Relaxed structures from a DFT study of these cases:
- MoCl5 adsorbed on a full inhibitor layer of butylamine (bound by BuNH2 → C4H10N* + ½ H2; 5.6 per nm²) on bare TiN(100)
- the reaction MoCl5 → MoCl4* + Cl* at a full inhibitor layer of butylamine (bound by BuNH2 → C4H10N* + ½ H2; 5.6 per nm²) on bare TiN(100)
- the reaction [C4H10N]* + MoCl5 → Cl* + [C4H10N]MoCl4 at a full inhibitor layer of butylamine (bound by BuNH2 → C4H10N* + ½ H2; 5.6 per nm²) on bare TiN(100)
- MoCl5 adsorbed on a full inhibitor layer of butylamine (bound by BuNH2 → C4H10N* + ½ H2; 5.6 per nm²), less one molecule per cell, on bare TiN(100)
- the reaction [C4H10N]* + MoCl5 → Cl* + [C4H10N]MoCl4* at a full inhibitor layer of butylamine (bound by BuNH2 → C4H10N* + ½ H2; 5.6 per nm²), less one molecule per cell, on bare TiN(100)

They can include metastable forms and reference structures, such as a clean host or a free molecule. Learned potentials proposed many of the starting structures, and made any amorphous part.

A slab (C40Cl5H100MoN90Ti80, net moment 1.8 μB), relaxed in r2SCAN+rVV10 with the first 80 atoms held:
316
Lattice="13.3585 0 0 0 13.3585 0 0 0 32.5" pbc="T T F"
N 0 0 6
N 6.679 0 6
Ti 4.676 0.668 6
Ti 11.355 0.668 6
N 2.672 1.336 6
N 9.351 1.336 6
Ti 0.668 2.004 6
Ti 7.347 2.004 6
N 5.343 2.672 6
N 12.023 2.672 6
Ti 3.34 3.34 6
Ti 10.019 3.34 6
N 1.336 4.008 6
N 8.015 4.008 6
Ti 6.011 4.676 6
Ti 12.691 4.676 6
N 4.008 5.343 6
N 10.687 5.343 6
Ti 2.004 6.011 6
Ti 8.683 6.011 6
N 0 6.679 6
N 6.679 6.679 6
Ti 4.676 7.347 6
Ti 11.355 7.347 6
N 2.672 8.015 6
N 9.351 8.015 6
Ti 0.668 8.683 6
Ti 7.347 8.683 6
N 5.343 9.351 6
N 12.023 9.351 6
Ti 3.34 10.019 6
Ti 10.019 10.019 6
N 1.336 10.687 6
N 8.015 10.687 6
Ti 6.011 11.355 6
Ti 12.691 11.355 6
N 4.008 12.023 6
N 10.687 12.023 6
Ti 2.004 12.691 6
Ti 8.683 12.691 6
Ti 0 0 8.112
Ti 6.679 0 8.112
N 4.676 0.668 8.112
N 11.355 0.668 8.112
Ti 2.672 1.336 8.112
Ti 9.351 1.336 8.112
N 0.668 2.004 8.112
N 7.347 2.004 8.112
Ti 5.343 2.672 8.112
Ti 12.023 2.672 8.112
N 3.34 3.34 8.112
N 10.019 3.34 8.112
Ti 1.336 4.008 8.112
Ti 8.015 4.008 8.112
N 6.011 4.676 8.112
N 12.691 4.676 8.112
Ti 4.008 5.343 8.112
Ti 10.687 5.343 8.112
N 2.004 6.011 8.112
N 8.683 6.011 8.112
Ti 0 6.679 8.112
Ti 6.679 6.679 8.112
N 4.676 7.347 8.112
N 11.355 7.347 8.112
Ti 2.672 8.015 8.112
Ti 9.351 8.015 8.112
N 0.668 8.683 8.112
N 7.347 8.683 8.112
Ti 5.343 9.351 8.112
Ti 12.023 9.351 8.112
N 3.34 10.019 8.112
N 10.019 10.019 8.112
Ti 1.336 10.687 8.112
Ti 8.015 10.687 8.112
N 6.011 11.355 8.112
N 12.691 11.355 8.112
Ti 4.008 12.023 8.112
Ti 10.687 12.023 8.112
N 2.004 12.691 8.112
N 8.683 12.691 8.112
N -0.001 0 10.238
N 6.679 0 10.249
Ti 4.675 0.668 10.234
Ti 11.353 0.667 10.234
N 2.671 1.336 10.248
N 9.35 1.335 10.238
Ti 0.666 2.003 10.232
Ti 7.346 2.004 10.233
N 5.343 2.672 10.237
N 12.021 2.67 10.249
Ti 3.339 3.341 10.231
Ti 10.017 3.338 10.234
N 1.335 4.007 10.237
N 8.014 4.007 10.248
Ti 6.01 4.676 10.233
Ti 12.688 4.673 10.231
N 4.008 5.344 10.247
N 10.685 5.343 10.237
Ti 2.004 6.012 10.231
Ti 8.681 6.011 10.232
N 6.678 6.68 10.237
Ti 4.674 7.349 10.232
Ti 11.353 7.347 10.234
N 2.67 8.016 10.237
N 9.35 8.015 10.248
Ti 0.667 8.685 10.235
Ti 7.347 8.683 10.234
N 5.343 9.352 10.248
N 12.022 9.351 10.24
Ti 3.339 10.019 10.233
Ti 10.018 10.019 10.234
N 1.335 10.687 10.25
N 8.014 10.687 10.238
Ti 6.01 11.356 10.233
Ti 12.688 11.355 10.235
N 4.007 12.023 10.237
N 10.686 12.022 10.249
Ti 2.003 12.691 10.233
Ti 8.682 12.69 10.235
N -0.001 6.679 10.25
Ti 9.348 1.334 12.223
Ti 5.341 2.671 12.222
Ti 1.334 4.005 12.221
Ti 10.681 5.34 12.222
Ti 6.676 6.678 12.222
Ti 2.668 8.014 12.223
Ti 12.021 9.349 12.226
Ti 8.012 10.685 12.223
Ti 4.004 12.022 12.223
Ti 13.356 13.357 12.223
N 4.677 0.668 12.318
N 11.35 0.664 12.337
N 0.67 2.003 12.316
N 7.344 2.004 12.335
N 3.339 3.345 12.328
N 10.019 3.337 12.318
N 6.012 4.675 12.316
N 12.684 4.668 12.333
N 2.008 6.009 12.31
N 8.678 6.009 12.334
N 4.673 7.35 12.333
N 11.354 7.345 12.315
N 0.665 8.685 12.347
N 7.348 8.682 12.316
N 3.344 10.018 12.31
N 10.015 10.017 12.337
N 6.009 11.356 12.335
N 12.691 11.355 12.318
N 2.002 12.694 12.333
N 8.684 12.689 12.32
Ti 6.679 0.007 12.608
Ti 2.673 1.348 12.599
Ti 12.024 2.674 12.609
Ti 8.014 4.012 12.607
Ti 4.007 5.351 12.603
Ti 13.355 6.672 12.59
Ti 9.352 8.018 12.606
Ti 5.343 9.358 12.605
Ti 1.338 10.695 12.605
Ti 10.688 12.026 12.615
N 6.734 0.005 14.515
N 2.741 1.401 14.503
N 12.078 2.631 14.516
N 8.066 4.001 14.513
N 4.069 5.365 14.509
N 0.064 6.596 14.492
N 9.401 7.989 14.51
N 5.403 9.365 14.511
N 1.451 10.744 14.507
N 10.744 11.995 14.522
H 3.054 12.041 14.823
H 4.381 2.616 14.921
H 5.725 6.558 14.921
H 1.738 7.776 14.856
H 7.046 10.57 14.939
H 2.003 0.906 14.996
H 8.394 1.182 14.958
H 11.36 2.075 14.976
H 7.341 3.468 14.988
H 0.376 3.801 14.986
H 3.339 4.854 14.998
H 9.722 5.183 14.957
H 12.727 6.043 14.986
H 8.675 7.45 14.976
H 4.683 8.832 14.994
H 11.045 9.177 14.978
H 0.786 10.186 15.037
H 10.021 11.449 14.985
H 6.007 12.835 14.991
H 12.409 13.153 14.992
C 3.733 1.888 15.438
C 5.065 5.845 15.443
C 1.058 7.106 15.407
C 2.449 11.313 15.39
C 7.728 0.462 15.463
C 13.055 3.089 15.481
C 9.057 4.463 15.462
C 10.383 8.447 15.471
C 6.393 9.845 15.451
C 11.737 12.43 15.482
H 3.15 10.538 15.728
H 4.397 1.073 15.762
H 0.331 2.256 15.82
H 9.705 3.634 15.783
H 5.719 5.023 15.772
H 1.691 6.295 15.797
H 11.034 7.618 15.786
H 7.052 9.025 15.773
H 12.377 11.589 15.789
H 8.375 12.99 15.783
H 13.197 8.69 16.185
H 1.308 12.906 16.302
H 10.574 0.61 16.44
H 6.565 2.015 16.4
H 2.548 3.432 16.368
H 11.863 4.638 16.385
H 7.888 6.015 16.393
H 3.899 7.408 16.357
H 9.201 9.983 16.405
H 5.238 11.406 16.385
C 0.454 7.869 16.574
C 1.845 12 16.611
C 7.121 1.118 16.698
C 3.118 2.545 16.67
C 12.424 3.75 16.701
C 8.447 5.121 16.695
C 4.465 6.522 16.67
C 9.752 9.082 16.704
C 5.778 10.499 16.683
C 11.127 13.065 16.727
H 2.234 9 16.998
H 1.079 11.338 17.023
H 6.373 0.432 17.119
H 2.381 1.851 17.096
H 11.676 3.059 17.115
H 7.702 4.434 17.119
H 3.727 5.843 17.116
H 13.12 7.208 17.111
H 8.996 8.39 17.098
H 5.016 9.821 17.088
H 10.379 12.372 17.135
H 4.885 3.585 17.325
H 10.224 6.146 17.342
H 6.247 7.562 17.276
H 3.634 12.981 17.307
H 12.899 0.72 17.406
H 8.898 2.137 17.356
H 0.812 4.804 17.388
H 11.51 10.093 17.415
H 7.558 11.489 17.378
C 1.493 8.402 17.545
C 4.131 2.908 17.747
C 5.497 6.899 17.725
C 2.854 12.318 17.706
C 12.145 0.033 17.811
C 8.141 1.461 17.774
C 0.059 4.115 17.795
C 9.469 5.472 17.768
C 10.744 9.414 17.81
C 6.785 10.82 17.779
H 4.672 2.002 18.042
H 6.039 5.996 18.026
H 2.042 7.567 17.991
H 3.363 11.392 17.992
H 8.677 0.55 18.061
H 0.606 3.214 18.092
H 10.009 4.564 18.054
H 11.273 8.503 18.11
H 7.304 9.899 18.064
H 12.683 12.478 18.085
H 0.29 10.072 18.271
H 1.697 0.505 18.716
H 2.954 4.454 18.735
H 4.334 8.46 18.709
C 0.872 9.23 18.651
H 10.994 1.565 18.841
H 6.99 3.014 18.773
H 12.249 5.672 18.774
H 8.317 7.022 18.769
H 9.578 10.966 18.79
H 5.648 12.382 18.78
C 2.229 12.936 18.95
C 7.521 2.09 19.015
C 3.502 3.541 18.981
C 12.762 4.739 19.019
C 8.864 6.107 19.012
C 4.892 7.554 18.958
C 10.092 10.033 19.038
C 6.155 11.443 19.018
C 11.523 0.634 19.064
H 0.169 8.62 19.225
H 1.637 9.635 19.317
H 1.516 12.253 19.415
H 6.803 1.41 19.48
H 2.796 2.856 19.456
H 12.022 4.062 19.455
H 8.16 5.426 19.497
H 4.194 6.883 19.463
H 9.356 9.353 19.472
H 5.414 10.777 19.465
H 10.808 13.301 19.515
H 4.259 3.801 19.724
H 9.637 6.365 19.739
H 5.661 7.83 19.682
H 2.988 13.164 19.7
H 12.284 0.852 19.815
H 8.282 2.328 19.76
H 0.135 4.976 19.791
H 10.833 10.24 19.811
H 6.909 11.653 19.778
Cl 1.781 6.963 20.937
Cl 13.127 10.809 21.288
Cl 12.012 7.744 21.384
Cl 2.838 9.897 21.833
Mo 0.738 8.801 21.862
Cl 0.621 8.541 24.059

A slab (C40Cl5H100MoN90Ti80, net moment 1.8 μB), relaxed in r2SCAN+rVV10 with the first 80 atoms held:
316
Lattice="13.3585 0 0 0 13.3585 0 0 0 32.5" pbc="T T F"
N 0 0 6
N 6.679 0 6
Ti 4.676 0.668 6
Ti 11.355 0.668 6
N 2.672 1.336 6
N 9.351 1.336 6
Ti 0.668 2.004 6
Ti 7.347 2.004 6
N 5.343 2.672 6
N 12.023 2.672 6
Ti 3.34 3.34 6
Ti 10.019 3.34 6
N 1.336 4.008 6
N 8.015 4.008 6
Ti 6.011 4.676 6
Ti 12.691 4.676 6
N 4.008 5.343 6
N 10.687 5.343 6
Ti 2.004 6.011 6
Ti 8.683 6.011 6
N 0 6.679 6
N 6.679 6.679 6
Ti 4.676 7.347 6
Ti 11.355 7.347 6
N 2.672 8.015 6
N 9.351 8.015 6
Ti 0.668 8.683 6
Ti 7.347 8.683 6
N 5.343 9.351 6
N 12.023 9.351 6
Ti 3.34 10.019 6
Ti 10.019 10.019 6
N 1.336 10.687 6
N 8.015 10.687 6
Ti 6.011 11.355 6
Ti 12.691 11.355 6
N 4.008 12.023 6
N 10.687 12.023 6
Ti 2.004 12.691 6
Ti 8.683 12.691 6
Ti 0 0 8.112
Ti 6.679 0 8.112
N 4.676 0.668 8.112
N 11.355 0.668 8.112
Ti 2.672 1.336 8.112
Ti 9.351 1.336 8.112
N 0.668 2.004 8.112
N 7.347 2.004 8.112
Ti 5.343 2.672 8.112
Ti 12.023 2.672 8.112
N 3.34 3.34 8.112
N 10.019 3.34 8.112
Ti 1.336 4.008 8.112
Ti 8.015 4.008 8.112
N 6.011 4.676 8.112
N 12.691 4.676 8.112
Ti 4.008 5.343 8.112
Ti 10.687 5.343 8.112
N 2.004 6.011 8.112
N 8.683 6.011 8.112
Ti 0 6.679 8.112
Ti 6.679 6.679 8.112
N 4.676 7.347 8.112
N 11.355 7.347 8.112
Ti 2.672 8.015 8.112
Ti 9.351 8.015 8.112
N 0.668 8.683 8.112
N 7.347 8.683 8.112
Ti 5.343 9.351 8.112
Ti 12.023 9.351 8.112
N 3.34 10.019 8.112
N 10.019 10.019 8.112
Ti 1.336 10.687 8.112
Ti 8.015 10.687 8.112
N 6.011 11.355 8.112
N 12.691 11.355 8.112
Ti 4.008 12.023 8.112
Ti 10.687 12.023 8.112
N 2.004 12.691 8.112
N 8.683 12.691 8.112
N -0.001 0 10.24
N 6.676 0 10.248
Ti 4.671 0.669 10.237
Ti 11.35 0.655 10.239
N 9.351 1.335 10.238
Ti 0.659 2.005 10.237
Ti 7.348 2.004 10.235
N 5.343 2.672 10.236
Ti 3.34 3.345 10.23
Ti 10.023 3.336 10.236
N 1.335 4.008 10.237
N 8.016 4.006 10.248
Ti 6.011 4.675 10.234
Ti 12.693 4.687 10.23
N 4.009 5.346 10.244
N 10.686 5.343 10.238
Ti 2.005 6.014 10.232
Ti 8.682 6.01 10.232
N 0 6.683 10.246
N 6.678 6.679 10.236
Ti 4.675 7.35 10.234
Ti 11.35 7.349 10.235
N 2.672 8.016 10.238
N 9.351 8.015 10.247
Ti 0.667 8.679 10.237
Ti 7.351 8.682 10.237
N 12.023 9.349 10.24
N 5.344 9.351 10.248
Ti 3.337 10.02 10.236
Ti 10.019 10.019 10.231
N 1.337 10.685 10.246
N 8.014 10.686 10.237
Ti 6.009 11.353 10.233
Ti 12.696 11.351 10.229
N 4.007 12.024 10.238
N 10.687 12.018 10.246
Ti 2.004 12.693 10.232
Ti 8.68 12.691 10.233
N 2.668 1.34 10.251
N 12.021 2.67 10.253
Ti 9.351 1.324 12.224
Ti 5.339 2.671 12.222
Ti 1.336 4.017 12.221
Ti 10.684 5.349 12.221
Ti 6.678 6.676 12.219
Ti 2.666 8.016 12.225
Ti 12.028 9.344 12.225
Ti 8.012 10.686 12.223
Ti 4.003 12.024 12.225
Ti 13.353 13.351 12.225
N 11.345 0.634 12.344
N 4.673 0.67 12.337
N 7.344 1.999 12.318
N 10.023 3.338 12.346
N 3.343 3.356 12.311
N 6.013 4.674 12.325
N 12.696 4.698 12.312
N 2.01 6.012 12.312
N 8.678 6.003 12.315
N 11.349 7.348 12.33
N 4.675 7.351 12.332
N 7.353 8.678 12.322
N 3.338 10.019 12.32
N 10.017 10.013 12.341
N 12.704 11.35 12.301
N 6.009 11.353 12.331
N 2.006 12.698 12.317
N 8.681 12.691 12.302
N 0.654 2.007 12.361
N 0.666 8.684 12.353
Ti 6.682 0.004 12.595
Ti 2.668 1.357 12.597
Ti 12.026 2.685 12.596
Ti 8.016 4.012 12.607
Ti 4.008 5.352 12.613
Ti 0.001 6.668 12.628
Ti 9.354 8.012 12.625
Ti 5.343 9.358 12.605
Ti 1.334 10.706 12.606
Ti 10.69 12 12.601
N 2.748 1.488 14.499
N 11.98 2.756 14.496
N 7.994 3.988 14.515
N 4.039 5.379 14.517
N 0.079 6.61 14.527
N 9.328 7.886 14.525
N 5.406 9.366 14.509
N 1.404 10.851 14.504
N 10.726 11.824 14.501
N 6.819 13.34 14.495
H 2.995 12.169 14.788
H 8.561 1.065 14.861
H 4.504 2.558 14.864
H 11.042 2.813 14.879
H 7.152 3.585 14.921
H 8.485 7.432 14.875
H 1.727 7.834 14.87
H 7.07 10.55 14.922
H 10.25 11.023 14.905
H 1.913 1.252 15.027
H 3.269 4.914 14.991
H 12.787 6.001 15.022
H 5.725 6.516 14.964
H 4.688 8.836 14.998
H 6.096 12.842 15.009
H 9.772 4.873 15.145
H 0.678 10.4 15.055
H 0.504 3.197 15.304
H 11.088 8.706 15.268
H 12.436 12.771 15.26
C 7.912 0.333 15.376
C 3.833 1.849 15.386
C 1.033 7.199 15.445
C 6.407 9.839 15.441
C 2.421 11.422 15.363
H 10.937 0.285 15.541
C 5.024 5.835 15.476
C 11.372 12.631 15.52
H 4.461 0.973 15.615
C 12.952 2.636 15.563
C 8.973 4.235 15.551
C 10.273 8.054 15.61
H 8.551 12.818 15.576
H 13.269 1.582 15.672
H 3.144 10.653 15.669
H 5.636 4.993 15.834
H 7.053 9.014 15.769
H 9.455 3.292 15.86
H 1.651 6.419 15.913
H 10.751 7.094 15.867
H 13.128 8.814 16.103
H 1.361 13.036 16.332
H 3.885 7.441 16.353
H 5.298 11.437 16.375
H 6.956 1.898 16.492
H 2.877 3.437 16.5
H 7.981 5.863 16.547
C 0.402 8.034 16.551
H 9.265 9.644 16.644
C 1.846 12.09 16.609
C 7.433 0.932 16.689
C 3.369 2.474 16.695
C 4.423 6.543 16.684
C 5.807 10.511 16.67
C 8.384 4.876 16.8
C 12.399 3.099 16.902
H 12.226 4.183 16.888
C 9.621 8.63 16.863
H 2.071 9.345 16.909
H 11.771 11.036 16.9
C 11.27 12.013 16.906
H 11.411 2.636 17.03
H 1.048 11.45 17
H 6.643 0.285 17.091
H 2.595 1.831 17.132
H 7.521 4.274 17.118
H 3.662 5.892 17.135
H 13.09 7.397 17.14
H 8.721 8.038 17.082
H 5.021 9.856 17.069
H 10.212 11.809 17.12
H 5.294 3.254 17.247
H 9.336 1.703 17.334
H 6.231 7.538 17.294
H 3.686 12.951 17.328
H 7.632 11.413 17.371
C 1.439 8.654 17.478
C 8.522 1.089 17.74
C 4.496 2.652 17.703
H 10.233 5.579 17.655
C 5.454 6.904 17.745
C 2.876 12.315 17.708
H 2.101 7.866 17.84
C 6.823 10.787 17.769
H 12.932 12.988 17.838
H 11.447 0.55 17.881
H 4.941 1.671 17.905
H 11.43 9.193 17.885
H 3.337 11.352 17.95
H 8.962 0.108 17.951
H 0.202 1.673 17.987
C 9.363 4.986 17.96
C 11.854 12.899 17.995
C 13.267 2.721 18.092
H 0.832 3.305 18.08
H 5.962 5.991 18.07
C 10.512 8.637 18.096
H 7.291 9.842 18.06
H 9.752 3.991 18.203
H 10.834 7.619 18.332
H 0.164 10.177 18.366
H 4.322 8.513 18.675
C 0.817 9.356 18.675
H 1.865 0.55 18.797
H 5.744 12.399 18.758
H 7.551 2.683 18.85
H 3.675 4.304 18.86
C 8.006 1.706 19.033
C 4.06 3.294 19.009
Cl 1.304 5.696 19.041
H 8.319 6.589 18.979
C 4.85 7.598 18.958
C 6.215 11.442 19.001
C 2.296 12.922 18.978
H 9.531 10.275 19.129
C 8.731 5.601 19.2
H 0.209 8.662 19.26
C 9.825 9.239 19.313
H 1.58 9.768 19.339
C 12.548 2.921 19.416
H 5.447 10.803 19.444
H 1.508 12.287 19.39
C 11.585 12.407 19.41
H 7.244 1.071 19.491
H 11.646 2.303 19.466
H 3.264 2.721 19.491
H 4.136 6.948 19.468
H 12.246 3.962 19.553
H 7.91 4.982 19.571
H 8.923 8.679 19.574
H 11.944 11.387 19.558
H 10.515 12.412 19.632
H 4.886 3.362 19.719
H 5.62 7.867 19.685
H 3.064 13.037 19.746
H 8.807 1.845 19.761
H 6.972 11.626 19.766
H 9.462 5.715 20.002
H 12.078 13.045 20.146
H 10.484 9.217 20.182
H 13.183 2.651 20.261
Cl 12.072 6.691 20.709
Mo 0.967 6.086 21.281
Cl 3.199 5.449 21.696
Cl 1.33 8.144 22.118
Cl 0.192 4.497 22.671

A slab (C40H100N90Ti80), relaxed in r2SCAN+rVV10 with the first 80 atoms held:
310
Lattice="13.3585 0 0 0 13.3585 0 0 0 27.5" pbc="T T F"
N 0 0 6
N 6.679 0 6
Ti 4.676 0.668 6
Ti 11.355 0.668 6
N 2.672 1.336 6
N 9.351 1.336 6
Ti 0.668 2.004 6
Ti 7.347 2.004 6
N 5.343 2.672 6
N 12.023 2.672 6
Ti 3.34 3.34 6
Ti 10.019 3.34 6
N 1.336 4.008 6
N 8.015 4.008 6
Ti 6.011 4.676 6
Ti 12.691 4.676 6
N 4.008 5.343 6
N 10.687 5.343 6
Ti 2.004 6.011 6
Ti 8.683 6.011 6
N 0 6.679 6
N 6.679 6.679 6
Ti 4.676 7.347 6
Ti 11.355 7.347 6
N 2.672 8.015 6
N 9.351 8.015 6
Ti 0.668 8.683 6
Ti 7.347 8.683 6
N 5.343 9.351 6
N 12.023 9.351 6
Ti 3.34 10.019 6
Ti 10.019 10.019 6
N 1.336 10.687 6
N 8.015 10.687 6
Ti 6.011 11.355 6
Ti 12.691 11.355 6
N 4.008 12.023 6
N 10.687 12.023 6
Ti 2.004 12.691 6
Ti 8.683 12.691 6
Ti 0 0 8.112
Ti 6.679 0 8.112
N 4.676 0.668 8.112
N 11.355 0.668 8.112
Ti 2.672 1.336 8.112
Ti 9.351 1.336 8.112
N 0.668 2.004 8.112
N 7.347 2.004 8.112
Ti 5.343 2.672 8.112
Ti 12.023 2.672 8.112
N 3.34 3.34 8.112
N 10.019 3.34 8.112
Ti 1.336 4.008 8.112
Ti 8.015 4.008 8.112
N 6.011 4.676 8.112
N 12.691 4.676 8.112
Ti 4.008 5.343 8.112
Ti 10.687 5.343 8.112
N 2.004 6.011 8.112
N 8.683 6.011 8.112
Ti 0 6.679 8.112
Ti 6.679 6.679 8.112
N 4.676 7.347 8.112
N 11.355 7.347 8.112
Ti 2.672 8.015 8.112
Ti 9.351 8.015 8.112
N 0.668 8.683 8.112
N 7.347 8.683 8.112
Ti 5.343 9.351 8.112
Ti 12.023 9.351 8.112
N 3.34 10.019 8.112
N 10.019 10.019 8.112
Ti 1.336 10.687 8.112
Ti 8.015 10.687 8.112
N 6.011 11.355 8.112
N 12.691 11.355 8.112
Ti 4.008 12.023 8.112
Ti 10.687 12.023 8.112
N 2.004 12.691 8.112
N 8.683 12.691 8.112
N -0.001 0.001 10.235
Ti 4.675 0.668 10.229
Ti 11.352 0.662 10.241
N 2.672 1.339 10.249
N 9.351 1.335 10.237
Ti 0.664 2.005 10.232
Ti 7.348 2.004 10.231
N 5.343 2.672 10.234
Ti 3.339 3.341 10.23
Ti 10.02 3.338 10.232
N 1.335 4.008 10.235
Ti 6.011 4.676 10.231
Ti 12.691 4.678 10.233
N 10.686 5.343 10.236
Ti 2.004 6.011 10.231
Ti 8.681 6.01 10.232
N 6.678 6.68 10.235
Ti 4.674 7.349 10.233
Ti 11.349 7.347 10.232
N 2.671 8.016 10.235
Ti 0.666 8.677 10.228
Ti 7.349 8.683 10.236
N 12.022 9.35 10.237
Ti 3.332 10.021 10.235
Ti 10.019 10.022 10.232
N 8.015 10.686 10.237
Ti 6.011 11.353 10.232
Ti 12.698 11.351 10.226
N 4.007 12.023 10.236
Ti 2.005 12.699 10.228
Ti 8.681 12.69 10.233
N 6.679 -0.001 10.251
N 12.022 2.67 10.254
N 8.015 4.007 10.251
N 4.007 5.344 10.251
N 13.357 6.678 10.251
N 9.35 8.015 10.255
N 5.341 9.352 10.256
N 1.337 10.687 10.25
N 10.688 12.021 10.254
Ti 0 0.004 12.218
Ti 9.35 1.329 12.219
Ti 5.342 2.671 12.217
Ti 1.336 4.007 12.219
Ti 10.684 5.343 12.22
Ti 6.676 6.676 12.218
Ti 2.664 8.015 12.22
Ti 12.027 9.342 12.22
Ti 8.013 10.689 12.224
Ti 4.003 12.025 12.219
N 4.679 0.668 12.315
N 0.671 2.003 12.317
N 7.344 2.001 12.331
N 3.338 3.342 12.337
N 10.022 3.338 12.32
N 6.012 4.675 12.315
N 12.692 4.681 12.337
N 2.006 6.011 12.312
N 8.677 6.003 12.331
N 4.672 7.347 12.335
N 11.35 7.346 12.325
N 0.666 8.678 12.323
N 7.348 8.681 12.325
N 3.321 10.023 12.344
N 12.703 11.349 12.304
N 6.008 11.354 12.334
N 2.009 12.706 12.315
N 8.682 12.693 12.308
N 11.349 0.658 12.362
N 10.021 10.019 12.353
Ti 6.679 0.003 12.575
Ti 2.676 1.342 12.584
Ti 12.027 2.688 12.589
Ti 8.016 4.013 12.582
Ti 4.007 5.351 12.584
Ti 0 6.684 12.585
Ti 9.354 8.019 12.593
Ti 5.342 9.357 12.581
Ti 1.323 10.703 12.574
Ti 10.696 12.001 12.574
N 2.747 1.334 14.508
N 12.106 2.738 14.507
N 8.043 3.966 14.508
N 4.054 5.349 14.509
N 0.068 6.725 14.504
N 9.342 7.935 14.52
N 5.374 9.359 14.506
N 1.235 10.852 14.497
N 10.738 11.917 14.512
N 6.749 13.335 14.499
H 8.428 1.127 14.905
H 4.403 2.52 14.925
H 7.32 3.397 14.942
H 0.412 3.912 14.93
H 5.69 6.556 14.941
H 8.545 7.431 14.901
H 1.655 8.012 14.889
H 0.32 10.769 14.931
H 2.046 0.771 14.983
H 11.404 2.183 14.987
H 3.351 4.786 14.981
H 9.694 5.112 15.026
H 12.728 6.181 15.002
H 4.633 8.842 14.972
H 7.041 10.515 14.964
H 10.176 11.205 14.969
H 3.007 11.839 14.989
H 6.05 12.773 14.978
H 12.233 13.245 15.118
H 11.082 8.87 15.169
C 7.791 0.382 15.409
C 3.757 1.786 15.435
C 13.105 3.197 15.44
C 5.045 5.82 15.447
C 1.052 7.256 15.418
H 10.605 0.424 15.49
C 9.026 4.366 15.484
C 6.364 9.799 15.457
C 2.261 11.173 15.46
C 11.248 12.883 15.455
C 10.31 8.192 15.558
H 4.427 0.963 15.733
H 1.758 6.473 15.736
H 8.457 12.897 15.66
H 0.395 2.368 15.768
H 9.679 3.523 15.767
H 5.717 5.005 15.761
H 10.85 7.27 15.842
H 7.006 8.966 15.784
H 2.829 10.277 15.761
H 2.603 3.322 16.406
H 11.917 4.738 16.36
H 3.879 7.363 16.395
H 13.262 8.814 16.351
H 5.212 11.363 16.389
H 1.179 12.768 16.412
H 6.702 1.908 16.465
H 7.891 5.889 16.493
H 9.263 9.775 16.57
C 7.256 0.991 16.7
C 3.175 2.431 16.689
C 12.507 3.868 16.673
C 8.405 4.955 16.747
C 4.438 6.466 16.689
C 0.433 7.903 16.654
C 5.753 10.457 16.69
C 1.709 11.852 16.707
C 9.68 8.79 16.814
H 12.036 11.489 16.888
C 11.365 12.356 16.876
H 6.519 0.3 17.131
H 2.445 1.737 17.128
H 11.791 3.173 17.13
H 7.622 4.269 17.099
H 3.692 5.776 17.107
H 13.026 7.225 17.054
H 8.822 8.166 17.1
H 4.991 9.78 17.099
H 0.95 11.196 17.152
H 10.38 11.986 17.195
H 9.074 1.967 17.296
H 4.956 3.473 17.301
H 0.895 4.98 17.26
H 6.214 7.486 17.346
H 3.519 12.841 17.313
H 2.211 8.889 17.358
H 7.544 11.44 17.365
H 10.198 5.855 17.51
H 12.867 0.364 17.579
C 8.337 1.28 17.731
C 4.22 2.787 17.739
C 0.185 4.276 17.711
H 11.504 9.491 17.704
H 11.227 0.942 17.773
C 5.458 6.809 17.765
C 1.44 8.216 17.752
C 6.77 10.779 17.776
C 2.769 12.172 17.752
C 11.856 0.05 17.86
C 9.403 5.194 17.871
H 8.879 0.352 17.95
H 4.775 1.883 18.013
H 0.771 3.396 17.994
H 5.995 5.898 18.049
H 1.961 7.293 18.03
C 10.63 8.904 17.998
H 3.301 11.251 18.012
H 9.891 4.247 18.126
H 7.284 9.857 18.063
H 11.01 7.908 18.253
H 12.348 5.787 18.717
H 1.648 0.356 18.798
H 7.24 2.793 18.835
H 3.072 4.327 18.757
H 4.307 8.36 18.764
H 0.295 9.764 18.761
H 5.637 12.348 18.769
H 8.286 6.746 18.899
C 7.786 1.865 19.024
C 3.621 3.411 18.993
C 12.932 4.896 18.96
C 4.84 7.437 19.007
C 0.812 8.83 18.996
H 9.61 10.534 19.001
C 6.152 11.416 19.014
C 2.199 12.796 19.018
C 8.773 5.793 19.121
C 9.985 9.532 19.225
C 11.842 12.917 19.301
H 0.076 8.154 19.438
H 12.414 11.991 19.405
H 7.091 1.168 19.5
H 2.92 2.725 19.475
H 12.259 4.192 19.456
H 8.013 5.127 19.537
H 4.12 6.757 19.471
H 5.417 10.748 19.471
H 1.507 12.112 19.513
H 9.138 8.936 19.576
H 10.821 12.708 19.631
H 8.581 2.085 19.739
H 4.394 3.665 19.722
H 0.343 5.188 19.679
H 2.99 13.045 19.73
H 5.601 7.677 19.753
H 1.566 9.05 19.756
H 6.911 11.641 19.767
H 9.52 5.973 19.897
H 12.272 0.294 19.984
H 10.696 9.62 20.049
